Relaxed structures from a DFT study of interstitial Fe at the Frank partial of interstitial type in Si (Fd-3m)

They can include metastable forms and reference structures, such as a clean host or a free molecule. Learned potentials proposed many of the starting structures, and made any amorphous part.

The defect in the dipole's cell (FeSi624, net moment 2 μB), relaxed in r2SCAN:
625
Lattice="20.0514 -20.3168 -0.0005 20.2121 20.3168 -0.0013 0 0 15.3992" pbc="T T T"
Si 25.357 -12.389 0.019
Si 18.649 -9.756 0.02
Si 14.115 -9.163 0.007
Si 20.897 -9.007 0.039
Si 14.132 -6.771 0.045
Si 25.561 6.785 0.038
Si 18.797 9.019 0.035
Si 25.579 9.178 0.001
Si 21.046 9.769 0.015
Si 14.337 12.397 0.017
Si 25.372 -10.045 0.055
Si 27.657 -9.513 0.096
Si 27.653 -7.13 0.108
Si 20.919 -6.657 0.077
Si 29.915 -6.539 0.109
Si 23.197 -5.968 0.094
Si 16.366 -5.898 0.067
Si 29.941 -4.135 0.11
Si 23.236 -3.593 0.133
Si 16.379 -3.518 0.116
Si 11.797 -2.812 0.12
Si 18.657 -2.738 0.124
Si 21.035 2.749 0.122
Si 27.903 2.819 0.108
Si 23.314 3.529 0.11
Si 16.449 3.604 0.135
Si 23.327 5.91 0.062
Si 16.493 5.979 0.095
Si 9.775 6.564 0.129
Si 18.772 6.668 0.074
Si 12.039 7.144 0.115
Si 12.037 9.525 0.096
Si 14.322 10.054 0.054
Si 25.52 -2.886 0.156
Si 18.707 -0.366 0.188
Si 20.982 0.376 0.184
Si 14.162 2.895 0.164
Si 9.755 4.166 0.175
Si 25.525 -0.467 0.253
Si 14.172 0.473 0.277
Si 11.911 -0.295 0.425
Si 27.797 0.285 0.375
Si 8.297 -1.339 1.475
Si 31.417 1.384 1.519
Si 6.009 -1.135 1.603
Si 33.699 1.156 1.632
Si 33.742 -1.106 1.683
Si 5.95 1.126 1.661
Si 3.839 1.957 1.746
Si 22.09 18.349 1.738
Si 19.757 -19.146 1.765
Si 17.564 -15.992 1.847
Si 6.388 -4.768 1.842
Si 8.504 -3.634 1.841
Si 35.849 -1.944 1.751
Si 37.827 1.983 1.756
Si 22.135 16.007 1.836
Si 19.943 19.159 1.759
Si 24.116 -16.06 1.873
Si 19.758 -15.201 1.862
Si 13.084 -13.199 1.876
Si 26.441 -13.249 1.943
Si 19.755 -12.87 1.902
Si 15.266 -12.226 1.895
Si 21.989 -12.142 1.921
Si 15.273 -9.87 1.929
Si 10.807 -9.573 1.897
Si 17.501 -9.016 1.949
Si 10.854 -7.195 1.891
Si 33.33 -4.727 1.881
Si 35.627 -4.244 1.864
Si 31.197 3.674 1.857
Si 6.361 4.742 1.899
Si 33.315 4.794 1.853
Si 28.836 7.217 1.895
Si 22.194 9.03 1.943
Si 28.884 9.595 1.895
Si 24.422 9.888 1.922
Si 17.706 12.153 1.916
Si 24.431 12.245 1.886
Si 19.94 12.882 1.896
Si 26.613 13.223 1.868
Si 13.25 13.263 1.936
Si 19.942 15.214 1.854
Si 28.739 -10.436 2.024
Si 22.01 -9.806 1.96
Si 24.285 -9.179 1.982
Si 30.997 -7.483 2.021
Si 24.307 -6.815 2.015
Si 17.516 -6.655 1.988
Si 26.587 -6.197 2.037
Si 12.975 -6.032 1.973
Si 19.778 -5.88 2.005
Si 12.964 -3.595 2.035
Si 19.809 -3.517 2.046
Si 15.224 -2.736 2.048
Si 24.469 2.747 2.041
Si 19.88 3.529 2.042
Si 26.73 3.604 2.023
Si 19.914 5.892 2.002
Si 26.719 6.044 1.966
Si 13.106 6.208 2.043
Si 22.176 6.668 1.982
Si 15.386 6.826 2.017
Si 8.693 7.5 2.038
Si 15.409 9.189 1.981
Si 17.684 9.818 1.957
Si 10.953 10.452 2.02
Si 26.627 -3.789 2.066
Si 28.907 -3.147 2.092
Si 22.096 -2.787 2.06
Si 22.129 -0.411 2.112
Si 17.566 0.421 2.119
Si 17.592 2.798 2.062
Si 10.79 3.158 2.135
Si 13.068 3.801 2.08
Si 15.3 -0.341 2.174
Si 24.399 0.351 2.156
Si 28.832 -0.71 2.392
Si 10.875 0.719 2.425
Si 8.825 -0.068 3.337
Si 30.864 0.084 3.354
Si 5.033 -1.926 3.551
Si 32.537 -1.582 3.597
Si 7.153 1.597 3.578
Si 34.662 1.944 3.58
Si 20.758 -18.342 3.698
Si 2.877 -1.158 3.656
Si 36.846 -1.142 3.676
Si 2.844 1.155 3.674
Si 36.814 1.171 3.666
Si 18.931 18.354 3.689
Si 20.831 -16 3.783
Si 23.047 -15.261 3.801
Si 16.469 -15.226 3.778
Si 16.431 -12.904 3.816
Si 23.078 -12.947 3.843
Si 18.643 -12.097 3.831
Si 11.953 -10.232 3.823
Si 9.706 -6.541 3.806
Si 5.185 -4.215 3.757
Si 9.726 -4.15 3.79
Si 32.25 -3.872 3.806
Si 7.444 3.883 3.82
Si 29.966 4.172 3.8
Si 34.513 4.234 3.77
Si 29.986 6.561 3.81
Si 32.122 7.721 3.803
Si 25.579 9.179 3.85
Si 27.738 10.249 3.821
Si 21.051 12.11 3.824
Si 27.783 12.614 3.798
Si 23.263 12.919 3.807
Si 16.615 12.959 3.837
Si 23.231 15.241 3.765
Si 16.647 15.272 3.791
Si 18.863 16.012 3.773
Si 25.357 -12.39 3.87
Si 25.372 -10.047 3.905
Si 18.648 -9.757 3.87
Si 27.656 -9.517 3.946
Si 14.114 -9.165 3.857
Si 20.896 -9.008 3.888
Si 14.131 -6.772 3.894
Si 20.92 -6.657 3.926
Si 23.2 -5.969 3.943
Si 16.365 -5.899 3.917
Si 23.326 5.911 3.911
Si 16.493 5.979 3.944
Si 18.772 6.668 3.923
Si 25.56 6.787 3.885
Si 18.798 9.019 3.884
Si 12.036 9.528 3.942
Si 21.046 9.769 3.864
Si 14.321 10.057 3.901
Si 14.335 12.401 3.862
Si 27.653 -7.135 3.959
Si 29.917 -6.556 3.965
Si 29.936 -4.16 3.99
Si 23.244 -3.593 3.98
Si 16.378 -3.519 3.966
Si 25.533 -2.886 4.003
Si 11.797 -2.812 3.971
Si 18.655 -2.738 3.973
Si 18.706 -0.366 4.034
Si 20.982 0.377 4.028
Si 21.033 2.749 3.97
Si 27.897 2.826 3.96
Si 14.162 2.895 4.014
Si 23.311 3.531 3.957
Si 16.449 3.603 3.985
Si 9.756 4.167 4.025
Si 9.775 6.564 3.978
Si 12.039 7.146 3.962
Si 25.523 -0.464 4.111
Si 14.171 0.473 4.127
Si 27.785 0.305 4.244
Si 11.912 -0.295 4.275
Si 8.3 -1.338 5.325
Si 31.379 1.344 5.356
Si 6.013 -1.135 5.452
Si 33.735 -1.114 5.529
Si 5.956 1.126 5.51
Si 33.668 1.147 5.474
Si 19.738 -19.146 5.617
Si 35.844 -1.945 5.6
Si 3.847 1.957 5.596
Si 37.8 1.978 5.609
Si 22.083 18.35 5.591
Si 19.934 19.159 5.614
Si 24.118 -16.06 5.723
Si 17.559 -15.996 5.698
Si 19.754 -15.203 5.712
Si 13.079 -13.21 5.725
Si 15.261 -12.232 5.744
Si 10.807 -9.575 5.746
Si 10.854 -7.196 5.741
Si 6.387 -4.767 5.692
Si 33.336 -4.736 5.731
Si 35.63 -4.247 5.713
Si 8.504 -3.634 5.691
Si 31.188 3.645 5.7
Si 6.361 4.741 5.749
Si 33.306 4.78 5.702
Si 28.839 7.21 5.745
Si 28.885 9.59 5.745
Si 24.431 12.245 5.736
Si 19.94 12.882 5.745
Si 26.613 13.224 5.718
Si 19.945 15.214 5.699
Si 22.137 16.008 5.684
Si 26.441 -13.25 5.793
Si 19.752 -12.872 5.752
Si 21.986 -12.144 5.771
Si 15.27 -9.875 5.779
Si 22.008 -9.809 5.81
Si 24.283 -9.182 5.832
Si 17.498 -9.019 5.798
Si 17.515 -6.657 5.837
Si 12.975 -6.032 5.823
Si 26.716 6.05 5.814
Si 22.176 6.668 5.832
Si 22.194 9.03 5.793
Si 15.409 9.189 5.827
Si 17.684 9.817 5.805
Si 24.422 9.887 5.772
Si 17.705 12.153 5.764
Si 13.252 13.256 5.787
Si 28.739 -10.438 5.875
Si 31 -7.493 5.876
Si 24.305 -6.819 5.865
Si 26.585 -6.203 5.888
Si 19.777 -5.882 5.853
Si 26.624 -3.796 5.918
Si 12.964 -3.595 5.886
Si 19.808 -3.519 5.893
Si 22.096 -2.789 5.906
Si 15.224 -2.736 5.898
Si 24.462 2.749 5.889
Si 17.593 2.798 5.913
Si 19.881 3.529 5.892
Si 26.72 3.614 5.867
Si 13.068 3.802 5.929
Si 19.914 5.892 5.852
Si 13.105 6.21 5.891
Si 15.386 6.826 5.865
Si 8.693 7.5 5.888
Si 10.954 10.445 5.871
Si 28.906 -3.163 5.961
Si 22.115 -0.412 5.96
Si 15.301 -0.341 6.024
Si 17.567 0.422 5.968
Si 24.378 0.353 6
Si 10.79 3.158 5.985
Si 28.819 -0.724 6.242
Si 10.876 0.72 6.275
Si 8.826 -0.068 7.187
Si 30.845 0.054 7.213
Si 5.036 -1.926 7.399
Si 32.533 -1.594 7.446
Si 7.155 1.597 7.43
Si 34.613 1.926 7.441
Si 20.761 -18.342 7.539
Si 2.881 -1.158 7.503
Si 36.826 -1.143 7.534
Si 2.847 1.155 7.519
Si 36.78 1.169 7.521
Si 18.917 18.356 7.543
Si 20.831 -16 7.631
Si 16.461 -15.233 7.627
Si 5.183 -4.216 7.608
Si 9.726 -4.15 7.639
Si 29.971 4.159 7.65
Si 34.504 4.222 7.62
Si 27.783 12.614 7.647
Si 23.229 15.241 7.616
Si 16.663 15.27 7.633
Si 18.873 16.011 7.619
Si 23.047 -15.261 7.65
Si 16.426 -12.91 7.665
Si 23.077 -12.948 7.693
Si 25.357 -12.391 7.719
Si 18.639 -12.101 7.681
Si 11.954 -10.234 7.672
Si 18.645 -9.76 7.72
Si 14.114 -9.166 7.707
Si 20.893 -9.011 7.738
Si 14.131 -6.773 7.744
Si 9.705 -6.54 7.655
Si 32.263 -3.884 7.657
Si 7.444 3.883 7.67
Si 29.99 6.553 7.66
Si 25.56 6.788 7.738
Si 32.121 7.719 7.653
Si 18.797 9.019 7.734
Si 25.578 9.18 7.701
Si 21.046 9.769 7.714
Si 27.738 10.25 7.669
Si 21.051 12.11 7.673
Si 14.338 12.394 7.711
Si 23.263 12.919 7.657
Si 16.616 12.956 7.687
Si 25.371 -10.048 7.755
Si 27.656 -9.518 7.796
Si 27.653 -7.137 7.809
Si 20.917 -6.66 7.775
Si 29.919 -6.558 7.814
Si 23.195 -5.973 7.792
Si 16.365 -5.899 7.766
Si 23.236 -3.597 7.828
Si 16.378 -3.519 7.815
Si 11.797 -2.812 7.82
Si 18.656 -2.739 7.823
Si 21.033 2.75 7.821
Si 27.885 2.846 7.803
Si 23.312 3.532 7.81
Si 16.449 3.604 7.835
Si 23.326 5.912 7.761
Si 16.493 5.98 7.794
Si 9.775 6.564 7.828
Si 18.772 6.668 7.773
Si 12.039 7.145 7.814
Si 12.037 9.527 7.794
Si 14.323 10.052 7.75
Si 29.952 -4.165 7.853
Si 25.523 -2.894 7.852
Si 18.705 -0.366 7.885
Si 20.98 0.378 7.881
Si 14.163 2.895 7.864
Si 9.756 4.167 7.875
Si 25.485 -0.471 7.955
Si 27.725 0.332 8.033
Si 14.172 0.474 7.976
Si 11.912 -0.294 8.125
Si 8.3 -1.339 9.175
Si 31.299 1.289 9.25
Si 6.012 -1.135 9.301
Si 33.612 1.137 9.345
Si 33.692 -1.124 9.4
Si 5.954 1.126 9.359
Si 3.845 1.957 9.444
Si 37.812 1.978 9.441
Si 22.087 18.349 9.437
Si 19.747 -19.147 9.457
Si 17.56 -15.997 9.544
Si 6.386 -4.768 9.542
Si 8.504 -3.635 9.541
Si 35.816 -1.941 9.459
Si 22.134 16.007 9.535
Si 19.94 19.158 9.457
Si 24.118 -16.06 9.572
Si 19.754 -15.204 9.56
Si 13.073 -13.218 9.575
Si 26.441 -13.249 9.643
Si 19.751 -12.873 9.601
Si 15.257 -12.237 9.594
Si 21.986 -12.145 9.62
Si 15.269 -9.878 9.629
Si 10.807 -9.574 9.595
Si 17.497 -9.02 9.648
Si 10.854 -7.195 9.589
Si 33.378 -4.748 9.563
Si 35.657 -4.249 9.554
Si 31.178 3.614 9.558
Si 6.362 4.742 9.599
Si 33.295 4.769 9.55
Si 28.84 7.213 9.591
Si 22.193 9.03 9.643
Si 28.885 9.592 9.592
Si 24.421 9.888 9.623
Si 17.707 12.153 9.615
Si 24.43 12.245 9.586
Si 19.941 12.882 9.595
Si 13.255 13.249 9.636
Si 26.613 13.223 9.567
Si 19.941 15.214 9.552
Si 28.739 -10.436 9.725
Si 22.006 -9.811 9.66
Si 24.28 -9.185 9.682
Si 30.999 -7.489 9.728
Si 24.298 -6.823 9.714
Si 17.514 -6.658 9.687
Si 26.576 -6.206 9.733
Si 12.975 -6.032 9.672
Si 19.777 -5.883 9.704
Si 12.965 -3.595 9.735
Si 19.808 -3.519 9.743
Si 15.225 -2.736 9.748
Si 24.466 2.75 9.742
Si 19.881 3.529 9.743
Si 26.728 3.612 9.729
Si 19.914 5.892 9.702
Si 26.718 6.05 9.666
Si 13.106 6.209 9.742
Si 22.176 6.668 9.683
Si 15.387 6.826 9.717
Si 8.693 7.5 9.738
Si 15.409 9.189 9.68
Si 17.685 9.817 9.656
Si 10.955 10.447 9.723
Si 26.617 -3.802 9.766
Si 28.891 -3.179 9.791
Si 22.095 -2.788 9.757
Si 22.116 -0.412 9.812
Si 17.567 0.422 9.819
Si 17.593 2.798 9.762
Si 10.79 3.158 9.835
Si 13.069 3.801 9.779
Si 15.301 -0.34 9.874
Si 24.379 0.355 9.862
Si 28.719 -0.654 10.01
Si 10.876 0.72 10.125
Si 8.826 -0.068 11.037
Si 5.035 -1.926 11.248
Si 30.844 0.1 11.215
Si 32.504 -1.611 11.339
Si 7.154 1.597 11.279
Si 34.649 1.939 11.261
Si 20.759 -18.342 11.386
Si 2.88 -1.158 11.351
Si 36.838 -1.144 11.373
Si 2.845 1.155 11.368
Si 36.805 1.17 11.352
Si 18.926 18.354 11.385
Si 20.831 -16 11.48
Si 23.047 -15.261 11.5
Si 16.465 -15.229 11.474
Si 16.429 -12.906 11.514
Si 23.077 -12.948 11.542
Si 18.642 -12.099 11.529
Si 11.954 -10.231 11.52
Si 9.706 -6.541 11.505
Si 5.183 -4.216 11.457
Si 9.727 -4.15 11.489
Si 32.306 -3.921 11.487
Si 7.444 3.883 11.52
Si 29.976 4.174 11.503
Si 34.509 4.229 11.463
Si 29.988 6.563 11.507
Si 32.123 7.722 11.503
Si 27.739 10.249 11.518
Si 21.051 12.11 11.524
Si 27.783 12.613 11.496
Si 23.263 12.919 11.507
Si 16.618 12.957 11.537
Si 23.229 15.241 11.466
Si 16.655 15.27 11.493
Si 18.868 16.011 11.474
Si 25.356 -12.391 11.569
Si 25.37 -10.047 11.605
Si 18.647 -9.758 11.569
Si 27.655 -9.517 11.647
Si 14.115 -9.164 11.556
Si 20.895 -9.009 11.588
Si 14.132 -6.772 11.593
Si 20.919 -6.658 11.625
Si 23.197 -5.969 11.642
Si 16.366 -5.899 11.616
Si 30.003 -4.19 11.635
Si 23.327 5.911 11.612
Si 16.493 5.979 11.645
Si 18.772 6.668 11.624
Si 25.561 6.786 11.589
Si 18.797 9.019 11.585
Si 25.579 9.179 11.551
Si 12.037 9.527 11.645
Si 21.046 9.769 11.565
Si 14.322 10.055 11.603
Si 14.339 12.398 11.565
Si 27.636 -7.133 11.66
Si 29.902 -6.571 11.672
Si 23.24 -3.592 11.677
Si 16.379 -3.519 11.665
Si 25.525 -2.882 11.697
Si 11.797 -2.812 11.67
Si 18.657 -2.738 11.673
Si 18.707 -0.366 11.736
Si 20.981 0.377 11.733
Si 21.034 2.749 11.671
Si 27.907 2.842 11.66
Si 14.163 2.895 11.714
Si 23.313 3.531 11.661
Si 16.449 3.604 11.685
Si 9.756 4.167 11.725
Si 9.775 6.564 11.678
Si 12.04 7.144 11.664
Fe 29.518 -1.751 11.792
Si 25.507 -0.459 11.81
Si 14.172 0.473 11.827
Si 11.912 -0.294 11.975
Si 27.754 0.338 11.969
Si 8.3 -1.338 13.025
Si 31.466 1.424 13.105
Si 6.012 -1.135 13.151
Si 33.737 -1.111 13.24
Si 5.953 1.126 13.209
Si 33.732 1.153 13.191
Si 19.746 -19.146 13.306
Si 35.846 -1.945 13.303
Si 3.843 1.957 13.293
Si 37.811 1.981 13.29
Si 22.087 18.35 13.286
Si 19.939 19.159 13.306
Si 24.117 -16.06 13.422
Si 17.56 -15.994 13.394
Si 19.755 -15.202 13.409
Si 13.088 -13.192 13.426
Si 15.269 -12.223 13.444
Si 10.807 -9.574 13.445
Si 10.854 -7.195 13.439
Si 6.387 -4.768 13.391
Si 33.35 -4.739 13.443
Si 35.641 -4.247 13.416
Si 8.504 -3.634 13.391
Si 31.206 3.702 13.417
Si 6.361 4.742 13.449
Si 33.324 4.804 13.402
Si 28.838 7.213 13.442
Si 28.885 9.592 13.442
Si 24.431 12.245 13.436
Si 19.941 12.882 13.445
Si 26.613 13.223 13.417
Si 19.942 15.214 13.404
Si 22.134 16.008 13.386
Si 26.441 -13.249 13.493
Si 19.753 -12.871 13.45
Si 21.987 -12.143 13.47
Si 15.274 -9.868 13.479
Si 22.008 -9.808 13.509
Si 24.283 -9.18 13.531
Si 17.501 -9.015 13.498
Si 17.517 -6.654 13.537
Si 12.975 -6.032 13.522
Si 26.719 6.045 13.516
Si 22.176 6.668 13.533
Si 22.194 9.03 13.493
Si 15.409 9.189 13.53
Si 17.684 9.818 13.507
Si 24.422 9.887 13.473
Si 17.706 12.153 13.466
Si 13.254 13.254 13.491
Si 28.739 -10.436 13.575
Si 31 -7.492 13.581
Si 24.302 -6.816 13.565
Si 26.579 -6.194 13.591
Si 19.779 -5.88 13.554
Si 26.604 -3.785 13.619
Si 12.965 -3.595 13.585
Si 19.81 -3.517 13.593
Si 28.873 -3.134 13.612
Si 22.097 -2.788 13.608
Si 15.225 -2.736 13.598
Si 24.469 2.746 13.591
Si 17.593 2.798 13.613
Si 19.881 3.529 13.593
Si 26.73 3.605 13.578
Si 13.068 3.801 13.629
Si 19.914 5.892 13.552
Si 13.106 6.209 13.592
Si 15.386 6.826 13.566
Si 8.693 7.5 13.588
Si 10.955 10.445 13.573
Si 22.119 -0.412 13.665
Si 15.302 -0.341 13.724
Si 17.568 0.421 13.669
Si 24.383 0.351 13.711
Si 10.79 3.158 13.684
Si 28.9 -0.644 13.907
Si 10.874 0.72 13.975
Si 8.824 -0.068 14.887
Si 30.895 0.144 14.94
Si 5.035 -1.926 15.098
Si 7.151 1.597 15.129
Si 34.688 1.949 15.136
Si 20.758 -18.342 15.237
Si 32.533 -1.564 15.157
Si 2.88 -1.158 15.201
Si 36.848 -1.141 15.226
Si 2.844 1.155 15.218
Si 36.834 1.172 15.22
Si 18.933 18.354 15.238
Si 20.831 -15.999 15.33
Si 23.048 -15.261 15.35
Si 16.472 -15.223 15.327
Si 5.184 -4.216 15.307
Si 9.727 -4.15 15.339
Si 32.255 -3.858 15.349
Si 34.518 4.238 15.319
Si 27.783 12.613 15.347
Si 23.229 15.241 15.316
Si 16.652 15.271 15.346
Si 18.867 16.011 15.325
Si 16.434 -12.902 15.365
Si 23.078 -12.947 15.392
Si 18.645 -12.096 15.38
Si 11.954 -10.23 15.372
Si 9.706 -6.541 15.355
Si 7.443 3.882 15.37
Si 29.966 4.181 15.356
Si 29.984 6.567 15.362
Si 32.122 7.724 15.353
Si 27.739 10.249 15.368
Si 21.051 12.11 15.374
Si 23.264 12.919 15.357
Si 16.616 12.958 15.388
